Relaxed crystal structures

Pm2InTe (Cmcm), relaxed in r2SCAN:
{"group": "Cmcm", "cell": {"a": 4.605, "b": 24.288, "c": 4.412}, "sites": [["Pm", "4c", 0, 0.0638, 0.25], ["Pm", "4c", 0, 0.3234, 0.25], ["In", "4c", 0, 0.4583, 0.25], ["Te", "4c", 0, 0.1921, 0.25]]}

Pm2InTe (Fm-3m), relaxed in r2SCAN:
{"group": "Fm-3m", "cell": {"a": 7.746}, "sites": [["Pm", "8c", 0.25, 0.25, 0.25], ["In", "4a", 0, 0, 0], ["Te", "4b", 0.5, 0.5, 0.5]]}
